Relaxed surfaces of CaMnO3 (Cmcm)

Miller indices refer to the conventional cell with roughly a = 3.0 Å, b = 9.8 Å, c = 7.0 Å. A slab's termination, or an adsorbate's site, needn't be the most stable one. Unless it was free, the lattice is the bulk crystal's, which may come from another functional.

A (130) slab (10 Ca, 10 Mn and 30 O atoms, net moment 30 μB), relaxed in r2SCAN+U:
50
Lattice="6.5945 0 0 0 7.1627 0 0 0 24.7648" pbc="T T F"
Ca 1.892 1.791 7.547
O 4.198 1.791 7.507
O 6.426 0.332 7.848
O 6.426 3.249 7.848
Mn 4.66 0.065 8.134
Mn 4.66 3.517 8.134
Ca 0.885 5.372 8.225
O 5.101 5.372 8.237
O 2.715 3.866 8.309
O 2.715 6.879 8.309
Ca 6.536 1.791 9.72
O 2.211 1.791 9.785
O 4.56 0.347 9.937
O 4.56 3.235 9.937
Mn 2.635 3.595 10.198
Mn 2.635 7.15 10.198
O 0.797 3.939 10.474
O 0.797 6.805 10.474
O 3.17 5.372 10.588
Ca 5.498 5.372 10.615
Ca 4.531 1.791 11.922
O 0.241 1.791 11.975
O 2.599 0.342 12.13
O 2.599 3.239 12.13
Mn 0.714 0 12.382
Mn 0.714 3.581 12.382
O 5.424 3.924 12.635
O 5.424 6.82 12.635
O 1.188 5.372 12.79
Ca 3.492 5.372 12.843
Ca 2.525 1.791 14.149
O 4.853 1.791 14.176
O 0.632 0.358 14.291
O 0.632 3.224 14.291
Mn 5.388 0.013 14.567
Mn 5.388 3.568 14.567
O 3.463 3.928 14.828
O 3.463 6.816 14.828
Ca 1.487 5.372 15.045
O 5.811 5.372 14.98
O 5.308 0.284 16.456
Ca 0.544 1.791 16.54
O 2.922 1.791 16.528
O 5.308 3.297 16.456
Mn 3.362 3.646 16.631
Mn 3.362 7.098 16.631
O 1.597 3.914 16.916
O 1.597 6.83 16.916
Ca 6.131 5.372 17.218
O 3.825 5.372 17.258

A (011) slab (8 Ca, 8 Mn and 24 O atoms, net moment 24 μB), relaxed in r2SCAN+U:
40
Lattice="2.9355 0 0 0 12.1531 0 0 0 25.8537" pbc="T T F"
O 0 9.433 7.505
O 1.468 7.09 7.688
O 0 0.7 8.024
Mn 1.468 1.824 8.544
Mn 0 7.962 8.513
Ca 1.468 10.849 8.464
O 0 3.138 8.623
Ca 1.468 5.061 8.757
O 1.468 8.761 9.582
O 0 6.367 9.782
O 1.468 1.414 10.378
O 0 11.189 10.397
O 1.468 4.584 11.081
Ca 0 8.898 11.433
Mn 1.468 11.915 11.418
Ca 0 2.763 11.506
Mn 0 5.808 11.541
O 1.468 6.976 11.988
O 0 0.552 12.428
O 1.468 10.367 12.467
O 1.468 2.902 13.426
O 0 5.24 13.386
O 0 8.631 13.866
Ca 1.468 0.692 14.347
Mn 1.468 9.799 14.313
Mn 0 3.692 14.436
Ca 1.468 6.709 14.421
O 0 11.023 14.773
O 0 2.041 15.476
O 1.468 4.418 15.457
O 1.468 9.24 16.071
O 0 6.847 16.272
Ca 0 10.546 17.097
O 1.468 0.316 17.231
Mn 0 1.631 17.31
Mn 1.468 7.646 17.341
Ca 0 4.758 17.39
O 1.468 2.754 17.829
O 0 8.518 18.166
O 1.468 6.175 18.349

A (131) slab (10 Ca, 10 Mn and 30 O atoms, net moment 30 μB), relaxed in r2SCAN+U with the first 19 atoms held:
50
Lattice="6.5945 0 0 1.9601 7.4886 0 0 0 24.9546" pbc="T T F"
O 2.604 5.348 10.846
O 1.181 3.103 10.888
Ca 3.472 3.079 10.968
Mn 7.309 4.938 11.01
Ca 4.551 6.797 11.052
O 6.842 6.773 11.132
O 5.419 4.528 11.174
O 0.644 0.627 11.69
Mn 5.349 0.875 12.055
O 3.459 1.123 12.42
O 7.238 4.71 12.936
O 5.815 2.465 12.978
Ca 1.512 2.441 13.058
Mn 5.349 4.3 13.1
Ca 2.591 6.16 13.143
O 4.882 6.135 13.222
O 3.459 3.891 13.264
O 7.238 7.478 13.78
Mn 3.388 0.237 14.145
O 3.669 1.335 7.241
Mn 2.519 2.216 8.08
O 0.678 2.396 8.312
O 3.195 3.781 8.638
Ca 5.574 3.881 8.729
Ca 6.551 7.41 8.829
O 4.475 5.939 8.879
O 2.248 7.385 8.975
O 7.384 5.202 9.11
Mn 2.706 5.635 9.054
O 2.551 1.262 9.661
Mn 0.644 1.503 9.96
O 5.378 1.759 10.28
O 1.51 0.511 14.479
O 5.241 4.081 15.042
O 3.804 1.82 15.08
Ca 6.077 1.822 15.108
Mn 3.373 3.683 15.191
O 1.453 3.259 15.338
O 2.927 5.497 15.374
Ca 7.245 5.586 15.422
O 5.283 6.85 15.94
Mn 3.332 7.246 16.144
O 8.19 7.429 16.425
O 3.261 3.408 17.098
Ca 4.137 1.167 17.223
Mn 1.292 3.024 17.155
O 1.841 1.131 17.269
O 6.116 2.551 17.327
Ca 5.179 4.555 17.356
O 7.406 4.689 17.556

A (152) slab (14 Ca, 14 Mn and 42 O atoms, net moment 42 μB), relaxed in r2SCAN+U:
70
Lattice="8.8067 0 0 3.9595 7.8917 0 0 0 24.5798" pbc="T T F"
O 5.076 2.175 7.506
Ca 9.832 3.254 7.549
O 7.51 3.815 7.551
O 3.015 4.812 7.736
O 5.529 7.531 7.791
Mn 4.412 6.023 7.948
O 8.573 1.477 8.005
Mn 6.859 2.098 7.999
Ca 3.717 0.388 8.141
O 6.164 0.367 8.244
O 5.506 4.941 9.022
Ca 10.342 5.949 9.036
O 7.988 6.305 9.036
O 2.145 2.076 9.151
Mn 0.879 0.592 9.272
Mn 7.333 4.561 9.288
O 3.584 7.082 9.436
Ca 4.218 3.139 9.472
O 9.165 4.024 9.525
O 6.665 2.749 9.679
O 4.457 0.908 10.484
O 5.973 7.511 10.499
Ca 6.83 0.481 10.562
O 2.626 4.607 10.745
O 9.007 1.603 10.816
Mn 10.228 3.088 10.769
Mn 7.779 7.009 10.842
O 7.146 5.211 11.144
Ca 4.761 5.643 11.106
O 9.583 6.508 11.119
O 4.975 3.394 11.938
O 2.516 2.111 11.965
Ca 7.362 2.946 12.023
Mn 4.312 1.607 12.29
O 9.506 4.021 12.279
Mn 10.695 5.553 12.29
O 11.885 7.085 12.301
Ca 1.263 0.268 12.557
O 6.108 1.103 12.615
O 7.609 7.712 12.642
O 5.438 5.895 13.436
O 3.001 4.598 13.461
Ca 7.823 5.464 13.474
Mn 4.806 4.098 13.737
Mn 7.204 0.127 13.811
O 8.424 1.611 13.764
O 9.959 6.5 13.835
Ca 1.795 2.733 14.018
O 4.168 2.307 14.096
O 6.612 3.595 14.081
O 1.96 0.466 14.9
Ca 4.406 0.076 15.108
O 9 4.025 15.144
O 12.225 7.083 15.055
Mn 7.746 2.623 15.308
Mn 5.251 6.545 15.291
O 6.48 1.139 15.429
O 4.596 4.801 15.543
Ca 11.049 5.157 15.543
O 7.078 6.165 15.558
O 2.461 2.848 16.336
Ca 4.908 2.826 16.439
Mn 1.766 1.116 16.581
O 8.858 1.738 16.575
Mn 8.172 5.084 16.632
O 7.055 3.575 16.789
O 9.569 6.294 16.844
O 5.074 7.291 17.029
Ca 11.559 7.852 17.031
O 3.549 1.04 17.074
